Relaxed structures from a DFT study of interstitial H in amorphous In-Zn oxide (In:Zn = 1:5)

They can include metastable forms and reference structures, such as a clean host or a free molecule. Learned potentials proposed many of the starting structures, and made any amorphous part.

A periodic cell (HIn12O78Zn60, charge +1), relaxed in r2SCAN:
151
Lattice="12.2446 0 0 0 12.2446 0 0 0 12.2446" pbc="T T T"
Zn 3.726 5.953 0.025
O 9.194 11.12 0.091
Zn 7.405 10.205 0.431
O 5.82 11.153 0.397
In 9.604 6.129 0.541
Zn 7.727 3.186 0.662
O 3.941 7.882 0.769
In 5.907 0.983 0.9
Zn 11.904 1.6 0.861
O 5.709 3.153 0.985
O 0.656 6.897 1.025
O 0.797 0.039 1.178
O 10.071 8.071 1.163
O 1.027 3.014 1.28
Zn 3.974 11.051 1.277
O 3.904 0.801 1.638
In 5.737 6.79 1.636
Zn 11.834 8.577 1.603
O 1.272 9.625 1.578
Zn 0.349 4.946 1.66
Zn 2.236 7.9 1.652
Zn 2.146 1.512 1.846
O 7.829 6.347 1.903
O 10.43 1.169 2.024
O 4.073 5.376 2.021
O 10.618 5.065 2.108
In 9.636 11.384 2.146
O 7.955 10.008 2.331
Zn 10.223 3.152 2.434
Zn 8.544 8.157 2.383
O 8.282 3.16 2.525
Zn 5.009 3.738 2.736
O 11.106 10.03 2.892
O 6.308 0.626 3.022
O 4.502 10.619 3.092
In 0.769 11.122 3.084
Zn 6.489 10.9 3.187
Zn 8.093 4.982 3.321
Zn 2.772 5.696 3.522
O 2.595 7.667 3.548
O 5.706 7.719 3.511
O 2.204 0.423 3.604
O 0.914 5.096 3.589
Zn 7.799 1.654 3.715
In 4.283 0.541 3.849
Zn 4.1 8.875 3.804
Zn 11.044 5.774 3.94
O 8.993 0.076 3.969
Zn 10.679 1.075 4.07
O 6.285 4.669 4.058
O 4.187 2.657 4.15
O 11.066 2.947 4.215
O 8.891 7.891 4.301
Zn 10.501 8.962 4.442
Zn 7.109 8.495 4.703
O 11.987 12.174 4.667
Zn 1.194 8.149 4.753
Zn 0.46 3.789 4.927
O 9.334 5.119 4.874
Zn 5.543 6.258 4.868
O 11.648 7.382 4.863
O 1.28 10.073 4.974
O 6.973 10.363 5.012
Zn 1.425 0.775 5.277
O 3.745 5.522 5.34
O 7.974 2.421 5.519
Zn 8.689 11.218 5.518
Zn 9.784 3.355 5.664
Zn 6.623 3.768 5.708
O 4.15 8.897 5.792
Zn 8.793 6.657 5.917
O 1.606 2.599 5.969
In 3.546 3.441 5.983
O 10.182 10.064 6.009
O 4.216 11.867 5.962
Zn 2.794 10.354 6.128
Zn 5.467 10.382 6.149
O 6.838 7.128 6.187
Zn 12.009 10.833 6.209
Zn 3.434 7.143 6.443
O 11.835 4.7 6.495
O 1.576 7.697 6.683
O 5.289 2.285 6.933
Zn 7.133 1.392 6.984
In 11.998 6.659 6.955
O 10.562 2.263 7.126
O 0.911 12.231 7.073
H 6.669 8.671 7.236
O 8.221 12.036 7.194
Zn 0.203 1.763 7.273
O 6.719 4.595 7.472
O 9.953 7.143 7.483
Zn 4.692 0.477 7.739
Zn 10.002 9.104 7.683
O 6.308 9.444 7.722
Zn 6.191 6.437 7.945
Zn 9.492 1 8.129
O 3.357 4.132 8.077
O 11.929 9.729 8.081
O 2.871 10.053 8.144
Zn 11.326 3.896 8.165
O 4.246 6.978 8.268
Zn 5.241 3.612 8.444
Zn 4.51 8.963 8.528
Zn 8.162 3.906 8.557
Zn 7.59 10.79 8.618
Zn 1.939 11.755 8.626
O 7.878 2.047 8.732
In 1.361 8.655 8.679
O 3.219 0.96 8.831
O 0.778 6.567 8.95
O 0.453 2.721 9.004
Zn 2.418 2.727 9.064
Zn 2.779 5.783 9.076
O 6.045 11.932 9.073
O 9.834 4.545 9.194
Zn 9.379 6.522 9.308
O 9.133 9.774 9.3
O 7.381 6.54 9.521
Zn 11.078 10.759 9.515
O 10.368 0.261 9.649
Zn 11.992 1.296 10.161
Zn 6.649 1.51 10.153
O 5.909 3.587 10.216
O 5.106 9.198 10.351
O 1.134 12.189 10.378
Zn 5.241 11.205 10.731
Zn 6.42 7.82 10.754
O 1.717 8.565 10.759
Zn 3.047 0.668 10.896
Zn 6.934 5.094 10.88
O 10.393 7.053 10.894
Zn 10.373 3.855 10.995
O 2.404 5.543 11.004
O 2.762 2.673 11.053
In 0.437 6.731 11.106
O 4.988 1.064 11.182
O 11.563 9.89 11.189
Zn 9.404 0.624 11.447
Zn 3.518 8.909 11.418
In 9.681 9.073 11.388
O 10.825 2.056 11.547
Zn 4.587 3.053 11.585
Zn 1.383 3.805 11.668
O 11.956 4.787 11.68
O 8.623 4.542 11.809
O 5.675 6.216 11.845
O 3.201 10.922 11.752
O 7.692 1.466 11.917
O 7.75 8.485 11.938
In 1.061 10.709 11.946

A periodic cell (HIn12O78Zn60, charge +1), relaxed in HSE06:
151
Lattice="12.2446 0 0 0 12.2446 0 0 0 12.2446" pbc="T T T"
Zn 3.722 5.986 0.023
O 9.216 11.13 0.107
Zn 7.428 10.232 0.434
O 5.827 11.159 0.394
In 9.59 6.138 0.546
Zn 7.718 3.182 0.661
O 3.927 7.888 0.773
In 5.9 0.981 0.896
Zn 11.905 1.606 0.865
O 5.703 3.141 0.984
O 0.652 6.911 1.01
O 0.793 0.041 1.192
O 10.06 8.068 1.156
O 1.032 3.014 1.281
Zn 3.987 11.062 1.275
O 3.908 0.805 1.64
In 5.721 6.78 1.648
Zn 11.825 8.593 1.569
O 1.266 9.642 1.578
Zn 0.332 4.957 1.652
Zn 2.22 7.915 1.656
Zn 2.142 1.501 1.857
O 7.813 6.359 1.899
O 10.425 1.173 2.019
O 4.075 5.378 2.029
O 10.604 5.075 2.099
In 9.644 11.384 2.151
O 7.96 10.021 2.331
Zn 10.212 3.16 2.446
Zn 8.541 8.167 2.377
O 8.277 3.163 2.523
Zn 5.006 3.733 2.739
O 11.107 10.034 2.885
O 6.302 0.628 3.015
O 4.508 10.62 3.094
In 0.771 11.117 3.089
Zn 6.493 10.906 3.19
Zn 8.087 4.985 3.316
Zn 2.765 5.703 3.531
O 2.587 7.67 3.547
O 5.707 7.716 3.506
O 2.219 0.401 3.603
O 0.905 5.097 3.582
Zn 7.803 1.647 3.705
In 4.288 0.539 3.841
Zn 4.102 8.871 3.801
Zn 11.042 5.776 3.938
O 9.002 0.074 3.962
Zn 10.693 1.07 4.051
O 6.285 4.668 4.064
O 4.19 2.646 4.163
O 11.062 2.945 4.214
O 8.892 7.901 4.295
Zn 10.506 8.963 4.444
O 12.004 12.179 4.65
Zn 7.109 8.489 4.705
Zn 1.192 8.151 4.764
Zn 0.455 3.791 4.925
O 9.332 5.125 4.872
Zn 5.544 6.257 4.863
O 11.647 7.38 4.87
O 1.28 10.074 4.975
O 6.977 10.356 5.011
Zn 1.441 0.769 5.27
O 3.748 5.513 5.346
O 7.973 2.418 5.512
Zn 8.693 11.216 5.514
Zn 9.781 3.35 5.653
Zn 6.636 3.767 5.71
O 4.147 8.889 5.787
O 1.617 2.6 5.948
Zn 8.807 6.671 5.911
In 3.549 3.435 5.983
O 10.196 10.068 6.01
O 4.219 11.861 5.961
Zn 2.797 10.341 6.134
Zn 5.464 10.373 6.135
O 6.843 7.128 6.187
Zn 12.015 10.844 6.202
O 11.84 4.701 6.501
Zn 3.426 7.138 6.45
O 1.565 7.684 6.691
O 5.286 2.278 6.936
Zn 7.144 1.398 6.986
In 11.999 6.649 6.951
O 10.562 2.265 7.123
O 0.911 12.24 7.062
H 6.653 8.669 7.229
O 8.227 12.037 7.188
Zn 0.208 1.776 7.254
O 6.721 4.593 7.472
O 9.971 7.148 7.485
Zn 4.678 0.476 7.742
Zn 10.036 9.11 7.69
O 6.299 9.438 7.716
Zn 6.202 6.437 7.945
Zn 9.495 0.999 8.132
O 3.355 4.115 8.072
O 11.942 9.745 8.106
O 2.854 10.035 8.146
Zn 11.315 3.889 8.164
O 4.246 6.97 8.265
Zn 5.243 3.613 8.437
Zn 4.503 8.954 8.531
Zn 8.152 3.897 8.575
Zn 7.596 10.785 8.599
Zn 1.918 11.742 8.622
O 7.879 2.041 8.731
In 1.35 8.644 8.679
O 3.205 0.938 8.835
O 0.771 6.565 8.946
O 0.451 2.713 8.99
Zn 2.415 2.713 9.064
Zn 2.777 5.774 9.075
O 6.053 11.931 9.071
O 9.829 4.541 9.199
Zn 9.383 6.517 9.312
O 9.147 9.773 9.302
O 7.378 6.54 9.527
Zn 11.083 10.758 9.552
O 10.364 0.261 9.654
Zn 11.983 1.3 10.15
Zn 6.658 1.495 10.156
O 5.92 3.591 10.209
O 5.091 9.196 10.351
O 1.113 12.176 10.377
O 1.713 8.535 10.74
Zn 5.249 11.198 10.728
Zn 6.421 7.832 10.765
Zn 3.042 0.662 10.89
Zn 6.922 5.109 10.895
O 10.391 7.05 10.904
O 2.765 2.665 11.046
Zn 10.378 3.871 11.01
O 2.412 5.534 11.005
In 0.444 6.72 11.101
O 4.989 1.05 11.18
O 11.565 9.888 11.23
Zn 3.499 8.921 11.419
In 9.685 9.067 11.385
Zn 9.413 0.634 11.462
O 10.835 2.064 11.547
Zn 4.6 3.029 11.565
Zn 1.401 3.804 11.682
O 11.972 4.792 11.683
O 8.62 4.553 11.823
O 3.181 10.923 11.761
O 7.687 1.459 11.924
O 5.674 6.235 11.862
O 7.758 8.52 11.918
In 1.052 10.734 11.961

A periodic cell (HIn12O78Zn60, charge +1), relaxed in r2SCAN:
151
Lattice="12.2446 0 0 0 12.2446 0 0 0 12.2446" pbc="T T T"
O 9.165 11.133 0.162
Zn 7.364 10.156 0.433
O 5.841 11.19 0.39
In 9.541 6.221 0.526
Zn 7.66 3.296 0.68
O 3.911 7.813 0.736
Zn 11.849 1.435 0.78
In 5.869 0.996 0.95
O 5.705 3.164 1.036
O 0.651 6.922 0.981
O 0.873 0.055 1.154
O 10.064 8.155 1.215
Zn 2.266 1.579 1.321
Zn 4.003 10.993 1.272
Zn 0.301 4.997 1.498
In 5.714 6.809 1.617
Zn 2.228 7.923 1.625
Zn 11.829 8.614 1.631
O 1.244 9.64 1.581
O 3.892 0.729 1.707
O 0.738 2.904 1.682
O 10.312 1.121 1.904
O 7.821 6.357 1.893
O 10.602 5.103 2.044
O 4.071 5.363 2.006
In 9.567 11.282 2.242
O 7.884 9.983 2.343
Zn 10.226 3.192 2.435
O 8.305 3.155 2.515
Zn 8.495 8.147 2.455
H 0.582 2.861 2.64
Zn 5.018 3.743 2.755
O 11.17 10.133 2.999
O 6.287 0.623 3.057
O 4.468 10.61 3.096
In 0.854 11.148 3.108
Zn 6.446 10.895 3.249
Zn 8.118 4.986 3.289
O 0.893 5.028 3.549
Zn 2.733 5.695 3.472
O 2.593 7.665 3.506
O 5.761 7.773 3.469
Zn 7.753 1.678 3.738
O 2.115 0.413 3.759
Zn 4.12 8.857 3.803
In 4.211 0.515 3.864
Zn 11.153 5.758 3.887
O 8.984 0.095 3.999
Zn 10.683 1.042 3.991
O 6.323 4.637 4.046
O 4.162 2.634 4.078
O 11.184 2.905 4.144
O 8.903 7.941 4.338
Zn 10.527 8.964 4.495
Zn 5.54 6.269 4.734
O 9.418 5.105 4.793
Zn 1.24 8.121 4.764
O 11.676 7.376 4.863
Zn 7.117 8.511 4.916
Zn 0.546 3.787 5.044
O 1.274 10.059 4.958
O 6.981 10.389 5.041
O 11.854 0.123 5.104
O 3.768 5.574 5.249
Zn 1.498 0.864 5.465
O 8.012 2.498 5.501
Zn 9.873 3.366 5.612
Zn 8.678 11.251 5.586
Zn 6.861 4.013 5.771
O 4.128 8.919 5.758
In 3.765 3.523 5.885
Zn 8.879 6.628 5.864
O 6.898 6.921 6.036
O 4.272 11.849 5.988
O 1.804 2.685 6.105
O 10.165 10.07 6.055
Zn 2.823 10.416 6.134
Zn 5.526 10.304 6.29
Zn 12.105 10.607 6.261
Zn 3.515 7.164 6.434
O 11.847 4.69 6.505
O 1.621 7.638 6.666
Zn 7.126 1.483 6.944
Zn 11.64 0.837 6.993
O 5.321 2.308 6.954
In 12.008 6.658 6.981
O 1.099 12.068 7.102
O 10.445 2.324 7.162
O 8.142 12.098 7.236
O 9.951 7.115 7.482
O 6.776 4.651 7.569
Zn 4.707 0.511 7.739
Zn 9.918 9.073 7.701
O 6.367 9.346 7.743
Zn 6.349 6.68 7.887
O 3.396 4.167 7.973
O 11.944 9.53 8.027
Zn 2.119 2.638 8.132
Zn 11.446 3.747 8.144
O 4.307 7.007 8.246
O 2.935 10.032 8.183
Zn 9.322 1.032 8.323
Zn 5.244 3.66 8.457
Zn 4.647 9.001 8.54
Zn 8.252 3.946 8.574
In 1.455 8.603 8.65
Zn 7.455 10.728 8.563
Zn 2.076 11.733 8.696
O 10.974 0.264 8.825
O 3.184 1.137 8.755
O 7.821 2.106 8.814
O 0.799 6.54 8.943
Zn 2.887 5.786 8.987
O 5.968 11.985 9.14
O 9.948 4.518 9.203
O 0.601 2.975 9.3
Zn 9.452 6.483 9.328
O 9.185 9.897 9.319
Zn 11.132 10.719 9.408
O 7.457 6.553 9.535
Zn 12.101 1.292 10.04
Zn 6.555 1.519 10.185
O 5.788 3.618 10.277
O 1.274 0.011 10.418
O 5.141 9.176 10.411
Zn 6.469 7.821 10.74
Zn 3.021 0.959 10.751
Zn 6.921 5.09 10.823
O 1.683 8.559 10.758
Zn 5.132 11.21 10.761
O 2.475 5.506 10.89
O 10.442 7.092 10.92
Zn 1.38 3.812 10.982
Zn 10.406 3.838 11.02
In 0.451 6.723 11.075
O 4.901 1.124 11.232
O 11.553 10.079 11.167
O 10.815 1.916 11.414
Zn 3.521 8.834 11.381
In 9.717 9.151 11.381
Zn 4.525 3.116 11.679
O 12.042 4.715 11.706
O 2.629 2.61 11.815
O 8.646 4.561 11.791
O 5.702 6.212 11.842
O 3.249 10.799 11.773
O 7.819 8.469 11.926
In 1.134 10.705 11.914
Zn 9.337 0.766 12.008
O 7.607 1.544 11.972
Zn 3.739 5.89 12.242

A periodic cell (HIn12O78Zn60, charge +1), relaxed in HSE06:
151
Lattice="12.2446 0 0 0 12.2446 0 0 0 12.2446" pbc="T T T"
O 9.191 11.141 0.177
Zn 7.39 10.187 0.435
O 5.846 11.197 0.391
In 9.535 6.225 0.526
Zn 7.655 3.291 0.682
O 3.902 7.818 0.743
Zn 11.853 1.437 0.799
In 5.861 0.994 0.952
O 5.701 3.153 1.041
O 0.65 6.931 0.964
O 0.877 0.055 1.159
O 10.059 8.151 1.204
Zn 2.267 1.58 1.31
Zn 4.013 11.005 1.269
Zn 0.29 5.01 1.489
In 5.699 6.795 1.624
Zn 2.217 7.93 1.629
Zn 11.825 8.618 1.606
O 1.239 9.648 1.574
O 3.892 0.734 1.713
O 0.736 2.911 1.68
O 10.315 1.116 1.911
O 7.81 6.366 1.881
O 10.597 5.114 2.037
O 4.07 5.364 2.01
In 9.576 11.276 2.248
O 7.891 9.994 2.343
Zn 10.227 3.204 2.448
Zn 8.494 8.154 2.44
O 8.312 3.159 2.512
H 0.591 2.89 2.635
Zn 5.014 3.739 2.761
O 11.179 10.141 2.994
O 6.28 0.625 3.054
O 4.47 10.609 3.096
In 0.867 11.131 3.101
Zn 6.448 10.9 3.25
Zn 8.117 4.992 3.278
O 0.891 5.019 3.548
Zn 2.732 5.699 3.485
O 2.581 7.665 3.507
O 5.755 7.762 3.459
Zn 7.758 1.671 3.727
O 2.121 0.377 3.765
Zn 4.119 8.854 3.799
In 4.209 0.512 3.858
Zn 11.157 5.753 3.892
O 8.988 0.087 3.989
Zn 10.688 1.035 3.988
O 6.327 4.638 4.043
O 4.167 2.623 4.092
O 11.181 2.904 4.146
O 8.907 7.942 4.322
Zn 10.531 8.962 4.494
Zn 5.543 6.263 4.731
O 9.414 5.105 4.793
Zn 1.239 8.125 4.779
O 11.676 7.372 4.87
Zn 7.12 8.498 4.899
O 1.267 10.062 4.956
O 6.98 10.372 5.034
O 11.847 0.144 5.128
Zn 0.545 3.784 5.052
O 3.775 5.56 5.256
Zn 1.498 0.852 5.462
O 8.013 2.492 5.495
Zn 9.87 3.358 5.606
Zn 8.675 11.243 5.58
Zn 6.887 4.019 5.76
O 4.121 8.91 5.751
In 3.767 3.511 5.888
Zn 8.891 6.64 5.856
O 6.906 6.914 6.032
O 10.171 10.068 6.049
O 4.269 11.845 5.986
O 1.814 2.679 6.095
Zn 2.824 10.406 6.139
Zn 5.521 10.296 6.272
Zn 12.106 10.62 6.262
Zn 3.507 7.16 6.437
O 11.86 4.697 6.513
O 1.611 7.629 6.676
Zn 7.128 1.491 6.944
Zn 11.643 0.852 7.007
O 5.315 2.302 6.956
In 12.009 6.654 6.982
O 1.097 12.075 7.105
O 10.44 2.337 7.17
O 8.137 12.096 7.226
O 9.965 7.118 7.483
O 6.79 4.643 7.562
Zn 4.695 0.509 7.741
Zn 9.943 9.077 7.703
O 6.351 9.354 7.741
Zn 6.354 6.671 7.882
O 3.402 4.159 7.967
O 11.953 9.546 8.038
Zn 2.124 2.633 8.126
Zn 11.441 3.754 8.149
O 4.309 6.999 8.241
O 2.918 10.017 8.185
Zn 9.319 1.022 8.304
Zn 5.255 3.659 8.449
Zn 4.639 8.993 8.541
Zn 8.256 3.924 8.575
Zn 7.448 10.727 8.551
In 1.441 8.599 8.652
Zn 2.063 11.725 8.697
O 10.97 0.269 8.831
O 3.174 1.124 8.758
O 7.821 2.094 8.815
O 0.78 6.551 8.942
Zn 2.9 5.778 8.987
O 5.97 11.987 9.145
O 9.942 4.518 9.21
O 0.604 2.971 9.295
Zn 9.447 6.479 9.331
O 9.196 9.895 9.319
Zn 11.13 10.724 9.422
O 7.45 6.553 9.538
Zn 12.094 1.296 10.043
Zn 6.561 1.506 10.194
O 5.793 3.621 10.273
O 1.262 0.005 10.421
O 5.128 9.172 10.41
Zn 3.015 0.963 10.744
Zn 6.472 7.833 10.749
O 1.679 8.54 10.745
Zn 6.907 5.104 10.833
Zn 5.137 11.202 10.765
O 2.482 5.505 10.883
O 10.437 7.091 10.928
Zn 1.385 3.817 10.973
Zn 10.407 3.847 11.028
In 0.449 6.723 11.066
O 4.899 1.114 11.236
O 11.556 10.072 11.182
O 10.822 1.923 11.43
Zn 3.509 8.845 11.386
In 9.722 9.15 11.373
Zn 4.537 3.093 11.673
O 12.05 4.726 11.699
O 2.629 2.607 11.81
O 8.642 4.57 11.803
O 3.232 10.799 11.78
O 5.697 6.228 11.855
O 7.827 8.506 11.907
In 1.128 10.719 11.918
Zn 9.34 0.78 12.038
O 7.603 1.535 11.987
Zn 3.731 5.919 12.24

A periodic cell (HIn12O78Zn60, charge +1), relaxed in r2SCAN:
151
Lattice="12.2446 0 0 0 12.2446 0 0 0 12.2446" pbc="T T T"
Zn 3.678 5.899 0.009
O 9.154 11.164 0.174
Zn 7.342 10.223 0.435
O 5.795 11.217 0.427
In 9.537 6.194 0.537
H 1.688 2.962 0.573
Zn 7.648 3.293 0.664
Zn 11.919 1.512 0.783
O 3.878 7.81 0.753
In 5.816 1.024 0.967
O 5.693 3.185 1.032
O 0.633 6.905 0.998
O 10.044 8.139 1.217
O 0.771 0.007 1.317
Zn 3.97 11.004 1.323
O 1.048 2.897 1.37
Zn 0.33 4.93 1.495
In 5.689 6.809 1.589
O 1.214 9.619 1.642
Zn 2.2 7.914 1.655
Zn 11.806 8.582 1.659
O 3.869 0.73 1.773
O 10.335 1.162 1.871
O 7.794 6.348 1.871
O 10.62 5.068 2.024
O 4.038 5.356 1.992
Zn 2.124 1.374 2.057
In 9.577 11.29 2.24
O 7.888 9.995 2.341
Zn 10.221 3.175 2.423
Zn 8.466 8.151 2.418
O 8.294 3.155 2.5
Zn 4.984 3.734 2.748
O 11.117 10.084 3.026
O 6.301 0.618 3.07
O 4.472 10.6 3.139
Zn 6.45 10.882 3.236
In 0.771 11.082 3.217
Zn 8.086 4.979 3.261
O 5.733 7.766 3.448
O 0.878 5.022 3.513
Zn 2.712 5.686 3.468
O 2.572 7.655 3.54
Zn 7.768 1.683 3.727
O 2.144 0.367 3.799
Zn 4.096 8.847 3.823
Zn 11.146 5.732 3.88
O 9.004 0.1 3.996
In 4.29 0.471 3.95
Zn 10.701 1.042 3.99
O 6.291 4.628 4.034
O 4.124 2.603 4.064
O 11.156 2.897 4.142
O 8.876 7.924 4.301
Zn 10.49 8.936 4.524
Zn 5.509 6.265 4.716
O 9.378 5.101 4.768
Zn 1.227 8.075 4.822
O 11.652 7.354 4.876
Zn 7.098 8.505 4.861
Zn 0.544 3.747 4.969
O 1.264 10.02 5.03
O 6.967 10.382 5.041
O 11.901 0.082 5.051
O 3.749 5.56 5.248
Zn 1.502 0.869 5.502
O 8.002 2.502 5.491
Zn 9.867 3.37 5.597
Zn 8.663 11.249 5.581
Zn 6.919 4.067 5.751
Zn 8.852 6.63 5.836
O 4.115 8.898 5.783
In 3.79 3.515 5.878
O 6.874 6.923 5.998
O 4.268 11.819 6.027
O 1.816 2.699 6.085
O 10.143 10.071 6.061
Zn 2.816 10.383 6.194
Zn 5.532 10.26 6.305
Zn 12.082 10.608 6.303
O 11.794 4.662 6.429
Zn 3.496 7.139 6.45
O 1.601 7.561 6.722
Zn 7.124 1.476 6.919
O 5.309 2.258 6.943
Zn 11.637 0.833 7.016
In 11.932 6.62 6.984
O 10.413 2.282 7.133
O 1.08 12.099 7.139
O 8.111 12.079 7.237
O 9.874 7.135 7.458
O 6.806 4.66 7.555
Zn 9.906 9.088 7.727
Zn 4.695 0.492 7.789
O 6.356 9.325 7.781
Zn 6.426 6.75 7.871
O 3.458 4.137 7.982
Zn 2.142 2.625 8.113
Zn 11.401 3.739 8.082
O 11.913 9.601 8.053
O 4.403 7.028 8.215
O 2.872 10.014 8.217
Zn 9.293 1.007 8.329
Zn 5.322 3.596 8.43
Zn 8.251 3.924 8.581
Zn 4.611 9.038 8.567
Zn 7.433 10.725 8.596
In 1.37 8.568 8.673
O 3.158 1.116 8.783
O 7.793 2.088 8.807
Zn 2.036 11.729 8.763
O 10.953 0.276 8.853
O 0.406 6.678 8.985
Zn 3.292 5.737 9.083
O 0.57 2.976 9.205
O 9.942 4.52 9.182
O 5.946 11.972 9.187
Zn 9.461 6.494 9.316
O 9.164 9.909 9.347
O 7.458 6.594 9.545
Zn 11.103 10.739 9.47
Zn 12.083 1.328 10.045
Zn 6.543 1.502 10.213
O 5.826 3.628 10.261
O 5.088 9.192 10.436
O 1.249 0.057 10.497
Zn 1.354 3.991 10.725
Zn 6.441 7.85 10.745
Zn 2.952 1.079 10.814
Zn 6.929 5.122 10.81
O 2.473 5.665 10.791
O 1.638 8.584 10.776
Zn 5.056 11.237 10.808
Zn 10.412 3.861 11.005
O 10.353 7.103 10.956
In 0.358 6.801 11.096
O 11.528 10.074 11.219
O 4.852 1.151 11.255
O 10.823 1.951 11.427
Zn 3.466 8.839 11.403
In 9.672 9.156 11.41
O 2.636 2.862 11.605
Zn 4.535 3.179 11.662
O 12.047 4.752 11.668
O 8.637 4.551 11.779
O 5.658 6.212 11.812
O 3.202 10.79 11.838
O 7.584 1.528 11.986
O 7.756 8.517 11.957
In 1.094 10.734 11.995
Zn 9.35 0.816 12.06

A periodic cell (HIn12O78Zn60, charge +1), relaxed in r2SCAN:
151
Lattice="12.2446 0 0 0 12.2446 0 0 0 12.2446" pbc="T T T"
O 9.163 11.158 0.166
Zn 7.356 10.201 0.425
O 5.818 11.212 0.412
In 9.572 6.189 0.518
H 1.696 2.954 0.575
Zn 7.661 3.298 0.666
O 3.905 7.815 0.745
Zn 11.925 1.509 0.768
In 5.836 1.02 0.956
O 5.705 3.182 1.029
O 0.65 6.898 0.993
O 10.06 8.13 1.196
O 0.781 0.007 1.302
Zn 3.991 11.006 1.308
O 1.05 2.894 1.369
Zn 0.345 4.927 1.496
In 5.712 6.802 1.599
Zn 2.222 7.909 1.635
Zn 11.822 8.569 1.648
O 1.225 9.613 1.626
O 3.886 0.733 1.761
O 10.347 1.16 1.865
O 7.822 6.341 1.868
Zn 2.136 1.369 2.041
O 10.637 5.068 2.022
O 4.063 5.358 1.991
In 9.585 11.284 2.231
O 7.902 9.978 2.331
Zn 10.232 3.178 2.413
Zn 8.492 8.137 2.424
O 8.305 3.155 2.502
Zn 4.999 3.735 2.747
O 11.124 10.075 3.015
O 6.317 0.613 3.058
O 4.491 10.602 3.124
Zn 6.469 10.876 3.229
In 0.778 11.081 3.196
Zn 8.103 4.98 3.272
O 0.896 5.019 3.512
Zn 2.73 5.686 3.457
O 2.597 7.657 3.519
O 5.76 7.763 3.454
Zn 7.777 1.68 3.726
O 2.156 0.362 3.781
Zn 4.121 8.847 3.805
In 4.304 0.476 3.935
Zn 11.159 5.73 3.88
O 9.016 0.098 3.986
Zn 10.717 1.04 3.965
O 6.307 4.626 4.037
O 4.138 2.606 4.065
O 11.154 2.899 4.139
O 8.889 7.918 4.314
Zn 10.502 8.934 4.521
Zn 5.536 6.264 4.722
O 9.399 5.1 4.775
Zn 1.236 8.089 4.773
O 11.671 7.357 4.861
Zn 7.115 8.505 4.883
O 11.907 0.077 5.034
Zn 0.542 3.741 4.962
O 1.279 10.03 5.007
O 6.986 10.384 5.036
O 3.764 5.567 5.239
Zn 1.513 0.851 5.487
O 7.986 2.494 5.496
Zn 9.846 3.355 5.582
Zn 8.68 11.256 5.578
Zn 6.865 4.029 5.766
O 4.139 8.916 5.762
In 3.767 3.522 5.874
Zn 8.87 6.621 5.854
O 6.89 6.926 6.022
O 4.282 11.839 6.013
O 1.807 2.679 6.072
O 10.162 10.071 6.064
Zn 2.836 10.391 6.168
Zn 5.547 10.283 6.299
Zn 12.102 10.587 6.297
O 11.841 4.674 6.439
Zn 3.516 7.16 6.422
O 1.621 7.624 6.676
Zn 7.108 1.482 6.943
Zn 11.636 0.822 6.979
O 5.297 2.3 6.959
In 12.002 6.629 6.976
O 10.425 2.282 7.112
O 1.081 12.075 7.122
O 8.117 12.088 7.229
O 9.943 7.118 7.466
O 6.759 4.662 7.561
Zn 9.912 9.074 7.718
Zn 4.694 0.513 7.78
O 6.361 9.338 7.771
Zn 6.357 6.714 7.879
O 3.384 4.176 7.967
Zn 2.118 2.631 8.103
Zn 11.394 3.74 8.068
O 11.93 9.547 8.053
O 4.317 7.028 8.229
O 2.91 10.046 8.2
Zn 9.307 1.015 8.314
Zn 5.231 3.669 8.454
Zn 8.216 3.937 8.58
Zn 4.628 9.02 8.559
Zn 7.442 10.733 8.584
In 1.434 8.599 8.655
Zn 2.047 11.746 8.746
O 10.966 0.264 8.82
O 3.157 1.136 8.774
O 7.811 2.091 8.805
O 0.742 6.554 8.937
Zn 2.92 5.821 8.965
O 0.556 2.976 9.209
O 9.928 4.514 9.166
O 5.953 11.987 9.168
Zn 9.445 6.485 9.312
O 9.177 9.906 9.329
Zn 11.118 10.73 9.443
O 7.452 6.58 9.531
Zn 12.085 1.313 10.027
Zn 6.545 1.521 10.201
O 5.829 3.617 10.258
O 5.107 9.196 10.428
O 1.258 0.051 10.482
Zn 1.355 3.96 10.747
Zn 6.45 7.845 10.739
Zn 2.963 1.064 10.809
Zn 6.93 5.112 10.812
O 2.458 5.641 10.847
O 1.651 8.592 10.762
Zn 5.078 11.24 10.792
O 10.421 7.105 10.907
Zn 10.412 3.846 10.984
In 0.426 6.771 11.084
O 4.863 1.145 11.248
O 11.539 10.094 11.201
O 10.826 1.937 11.41
Zn 3.487 8.844 11.399
In 9.701 9.153 11.392
O 2.641 2.834 11.617
Zn 4.536 3.174 11.665
O 12.036 4.744 11.661
O 8.65 4.557 11.771
O 5.687 6.215 11.822
O 3.215 10.793 11.827
O 7.789 8.507 11.927
Zn 9.352 0.806 12.045
O 7.596 1.538 11.978
In 1.107 10.732 11.983
Zn 3.718 5.901 12.232
